Relaxed surfaces of PtAs2Ge2Si3 (P-1)

Miller indices refer to the conventional cell with roughly a = 5.2 Å, b = 5.9 Å, c = 11.0 Å, alpha = 78.2°, beta = 79.5°, gamma = 70.5°. A slab's termination, or an adsorbate's site, needn't be the most stable one. Unless it was free, the lattice is the bulk crystal's, which may come from another functional.

A (011) slab with CO added as an adsorbate (16 As, 1 C, 16 Ge, 1 O, 8 Pt and 24 Si atoms), relaxed in r2SCAN+rVV10 with the first 32 atoms held:
66
Lattice="10.3026 0 0 -0.0917 11.3673 0 0 0 23.2927" pbc="T T F"
Ge 1.332 7.636 5.465
Ge 6.483 7.636 5.465
As 1.502 4.066 5.661
As 6.653 4.066 5.661
As 0.272 9.797 6.187
As 5.423 9.797 6.187
Si 0.235 5.871 6.572
Si 5.386 5.871 6.572
Ge 0.544 2.059 6.78
Ge 5.695 2.059 6.78
Pt 1.961 0.086 7.228
Pt 7.112 0.086 7.228
Si 3.377 9.616 7.42
Si 8.528 9.616 7.42
Si 3.471 1.822 7.733
Si 8.622 1.822 7.733
Si 2.534 7.376 7.677
Si 7.685 7.376 7.677
Si 2.644 4.002 7.781
Si 7.795 4.002 7.781
Pt 4.142 5.724 8.548
Pt 9.293 5.724 8.548
Ge 0.731 3.924 9.319
Ge 5.882 3.924 9.319
As 0.672 7.513 9.298
As 5.823 7.513 9.298
Si 1.055 0.116 9.364
Si 6.206 0.116 9.364
Ge 4.639 9.62 9.43
Ge 9.79 9.62 9.43
As 4.642 1.842 9.809
As 9.793 1.842 9.809
As 8.396 5.717 10.959
As 3.279 5.769 10.968
Ge 3.188 9.306 11.336
Si 6.846 7.451 11.431
Ge 8.326 9.311 11.366
As 2.119 0.059 11.478
As 7.235 0.05 11.49
Ge 7.186 3.612 11.452
Ge 2.065 3.685 11.512
Si 1.684 7.483 11.469
Pt 8.933 1.823 12.23
Pt 3.773 1.851 12.26
Si 0.101 3.527 13.028
Si 5.296 3.569 13
Si 9.555 5.683 13.007
Si 4.474 5.758 13.037
Si 0.282 0.201 13.098
Si 5.37 0.184 13.11
Si 4.413 9.312 13.33
Si 9.646 9.341 13.346
Pt 5.96 7.503 13.567
Pt 0.775 7.394 13.706
Ge 2.232 5.307 13.866
Ge 7.383 5.556 14.073
Si 2.481 1.625 14.22
Si 7.709 1.7 14.224
As 7.569 9.212 14.52
As 2.635 9.025 14.885
As 6.443 3.514 15.117
As 1.219 3.437 15.155
Ge 1.412 11.172 15.33
Ge 6.485 11.316 15.313
C 0.268 7.247 15.576
O -0.016 7.141 16.672

A (011) slab with CO added as an adsorbate (16 As, 1 C, 16 Ge, 1 O, 8 Pt and 24 Si atoms), relaxed in r2SCAN+rVV10 with the first 32 atoms held:
66
Lattice="10.3026 0 0 -0.0917 11.3673 0 0 0 23.2927" pbc="T T F"
Ge 1.332 7.636 5.465
Ge 6.483 7.636 5.465
As 1.502 4.066 5.661
As 6.653 4.066 5.661
As 0.272 9.797 6.187
As 5.423 9.797 6.187
Si 0.235 5.871 6.572
Si 5.386 5.871 6.572
Ge 0.544 2.059 6.78
Ge 5.695 2.059 6.78
Pt 1.961 0.086 7.228
Pt 7.112 0.086 7.228
Si 3.377 9.616 7.42
Si 8.528 9.616 7.42
Si 3.471 1.822 7.733
Si 8.622 1.822 7.733
Si 2.534 7.376 7.677
Si 7.685 7.376 7.677
Si 2.644 4.002 7.781
Si 7.795 4.002 7.781
Pt 4.142 5.724 8.548
Pt 9.293 5.724 8.548
Ge 0.731 3.924 9.319
Ge 5.882 3.924 9.319
As 0.672 7.513 9.298
As 5.823 7.513 9.298
Si 1.055 0.116 9.364
Si 6.206 0.116 9.364
Ge 4.639 9.62 9.43
Ge 9.79 9.62 9.43
As 4.642 1.842 9.809
As 9.793 1.842 9.809
As 3.245 5.724 11.019
As 8.444 5.733 10.971
Ge 2.045 3.613 11.431
Si 1.689 7.459 11.423
Si 6.882 7.456 11.413
Ge 3.183 9.307 11.357
Ge 8.312 9.355 11.36
As 2.117 0.074 11.495
As 7.24 0.096 11.498
Ge 7.178 3.671 11.488
Pt 3.802 1.859 12.255
Pt 8.947 1.888 12.262
Si 0.198 3.589 13.005
Si 5.259 3.617 13.035
Si 9.697 5.773 12.996
Si 5.379 0.185 13.128
Si 0.275 0.251 13.131
Si 4.399 5.804 13.108
Si 9.668 9.382 13.308
Si 4.42 9.302 13.367
Pt 5.992 7.508 13.545
Pt 0.809 7.54 13.555
Ge 7.442 5.554 13.957
Si 2.581 1.753 14.248
Si 7.715 1.764 14.231
Ge 2.366 5.848 14.5
As 7.588 9.198 14.495
As 2.451 9.029 14.796
As 1.328 3.582 15.133
As 6.468 3.573 15.132
Ge 6.543 11.337 15.308
Ge 1.374 11.362 15.398
C 2.936 7.166 16.036
O 3.147 7.121 17.178

A (011) slab (16 As, 16 Ge, 8 Pt and 24 Si atoms), relaxed in r2SCAN+rVV10 with the first 32 atoms held:
64
Lattice="10.3026 0 0 -0.0917 11.3673 0 0 0 23.2927" pbc="T T F"
Ge 1.332 7.636 5.465
Ge 6.483 7.636 5.465
As 1.502 4.066 5.661
As 6.653 4.066 5.661
As 0.272 9.797 6.187
As 5.423 9.797 6.187
Si 0.235 5.871 6.572
Si 5.386 5.871 6.572
Ge 0.544 2.059 6.78
Ge 5.695 2.059 6.78
Pt 1.961 0.086 7.228
Pt 7.112 0.086 7.228
Si 3.377 9.616 7.42
Si 8.528 9.616 7.42
Si 3.471 1.822 7.733
Si 8.622 1.822 7.733
Si 2.534 7.376 7.677
Si 7.685 7.376 7.677
Si 2.644 4.002 7.781
Si 7.795 4.002 7.781
Pt 4.142 5.724 8.548
Pt 9.293 5.724 8.548
Ge 0.731 3.924 9.319
Ge 5.882 3.924 9.319
As 0.672 7.513 9.298
As 5.823 7.513 9.298
Si 1.055 0.116 9.364
Si 6.206 0.116 9.364
Ge 4.639 9.62 9.43
Ge 9.79 9.62 9.43
As 4.642 1.842 9.809
As 9.793 1.842 9.809
As 3.272 5.738 10.991
As 8.421 5.735 10.983
Si 1.706 7.468 11.432
Si 6.854 7.457 11.427
Ge 3.189 9.322 11.358
Ge 8.319 9.33 11.374
As 2.104 0.065 11.487
As 7.233 0.07 11.496
Ge 2.034 3.653 11.472
Ge 7.183 3.652 11.465
Pt 3.773 1.856 12.249
Pt 8.927 1.858 12.238
Si 0.117 3.583 13.01
Si 5.279 3.576 13.007
Si 0.249 0.22 13.105
Si 5.364 0.188 13.119
Si 4.445 5.758 13.07
Si 9.598 5.764 13.054
Si 4.409 9.317 13.378
Si 9.645 9.345 13.359
Pt 0.81 7.491 13.57
Pt 5.952 7.501 13.565
Ge 2.22 5.52 14.031
Ge 7.382 5.547 14.035
Si 2.515 1.697 14.22
Si 7.703 1.726 14.222
As 7.545 9.204 14.499
As 2.425 9.1 14.707
As 1.25 3.505 15.134
As 6.432 3.522 15.126
Ge 1.352 11.29 15.324
Ge 6.498 11.329 15.315

A (011) slab (16 As, 16 Ge, 8 Pt and 24 Si atoms), relaxed in HSE06+D4 with the first 32 atoms held:
64
Lattice="10.3026 0 0 -0.0917 11.3673 0 0 0 23.2927" pbc="T T F"
Ge 1.332 7.636 5.465
Ge 6.483 7.636 5.465
As 1.502 4.066 5.661
As 6.653 4.066 5.661
As 0.272 9.797 6.187
As 5.423 9.797 6.187
Si 0.235 5.871 6.572
Si 5.386 5.871 6.572
Ge 0.544 2.059 6.78
Ge 5.695 2.059 6.78
Pt 1.961 0.086 7.228
Pt 7.112 0.086 7.228
Si 3.377 9.616 7.42
Si 8.528 9.616 7.42
Si 3.471 1.822 7.733
Si 8.622 1.822 7.733
Si 2.534 7.376 7.677
Si 7.685 7.376 7.677
Si 2.644 4.002 7.781
Si 7.795 4.002 7.781
Pt 4.142 5.724 8.548
Pt 9.293 5.724 8.548
Ge 0.731 3.924 9.319
Ge 5.882 3.924 9.319
As 0.672 7.513 9.298
As 5.823 7.513 9.298
Si 1.055 0.116 9.364
Si 6.206 0.116 9.364
Ge 4.639 9.62 9.43
Ge 9.79 9.62 9.43
As 4.642 1.842 9.809
As 9.793 1.842 9.809
As 3.268 5.731 10.94
As 8.42 5.731 10.94
Ge 3.175 9.312 11.327
Ge 8.327 9.312 11.327
Ge 2.033 3.653 11.447
Ge 7.184 3.653 11.447
Si 1.711 7.448 11.404
Si 6.862 7.448 11.404
As 2.084 0.052 11.472
As 7.235 0.052 11.472
Pt 3.749 1.845 12.188
Pt 8.9 1.845 12.188
Si 0.191 0.179 13.048
Si 5.342 0.179 13.048
Si 0.093 3.564 12.951
Si 5.244 3.564 12.951
Si 4.434 5.749 13.004
Si 9.586 5.749 13.004
Si 4.403 9.313 13.341
Si 9.554 9.313 13.341
Pt 0.783 7.486 13.523
Pt 5.934 7.486 13.523
Ge 2.199 5.5 13.906
Ge 7.35 5.5 13.906
Si 2.535 1.732 14.185
Si 7.687 1.732 14.185
As 2.312 9.183 14.481
As 7.463 9.183 14.481
As 1.233 3.524 15.066
As 6.384 3.524 15.066
Ge 1.273 11.349 15.271
Ge 6.424 11.349 15.271

A (011) slab with CO added as an adsorbate (16 As, 1 C, 16 Ge, 1 O, 8 Pt and 24 Si atoms), relaxed in HSE06+D4 with the first 32 atoms held:
66
Lattice="10.3026 0 0 -0.0917 11.3673 0 0 0 23.2927" pbc="T T F"
Ge 1.332 7.636 5.465
Ge 6.483 7.636 5.465
As 1.502 4.066 5.661
As 6.653 4.066 5.661
As 0.272 9.797 6.187
As 5.423 9.797 6.187
Si 0.235 5.871 6.572
Si 5.386 5.871 6.572
Ge 0.544 2.059 6.78
Ge 5.695 2.059 6.78
Pt 1.961 0.086 7.228
Pt 7.112 0.086 7.228
Si 3.377 9.616 7.42
Si 8.528 9.616 7.42
Si 3.471 1.822 7.733
Si 8.622 1.822 7.733
Si 2.534 7.376 7.677
Si 7.685 7.376 7.677
Si 2.644 4.002 7.781
Si 7.795 4.002 7.781
Pt 4.142 5.724 8.548
Pt 9.293 5.724 8.548
Ge 0.731 3.924 9.319
Ge 5.882 3.924 9.319
As 0.672 7.513 9.298
As 5.823 7.513 9.298
Si 1.055 0.116 9.364
Si 6.206 0.116 9.364
Ge 4.639 9.62 9.43
Ge 9.79 9.62 9.43
As 4.642 1.842 9.809
As 9.793 1.842 9.809
As 8.396 5.711 10.923
As 3.275 5.772 10.939
Ge 3.179 9.301 11.311
Ge 8.278 9.303 11.34
As 2.132 0.064 11.445
Ge 7.187 3.611 11.411
Si 6.84 7.418 11.408
Si 1.685 7.477 11.445
As 7.223 0.06 11.467
Ge 2.065 3.686 11.474
Pt 8.919 1.828 12.168
Pt 3.764 1.863 12.212
Si 5.292 3.582 12.931
Si 0.254 0.196 13
Si 5.332 0.166 13.045
Si 0.095 3.532 12.965
Si 9.559 5.693 12.962
Si 4.474 5.774 12.993
Si 4.365 9.299 13.312
Si 9.675 9.335 13.275
Pt 5.954 7.519 13.537
Pt 0.774 7.402 13.663
Ge 2.236 5.343 13.814
Ge 7.424 5.639 14.108
Si 2.523 1.689 14.204
Si 7.726 1.755 14.172
As 7.538 9.288 14.306
As 2.576 9.064 14.855
As 6.439 3.551 15.039
As 1.212 3.48 15.091
Ge 1.337 11.229 15.238
Ge 6.476 11.349 15.227
C 0.234 7.276 15.523
O 10.218 7.2 16.605
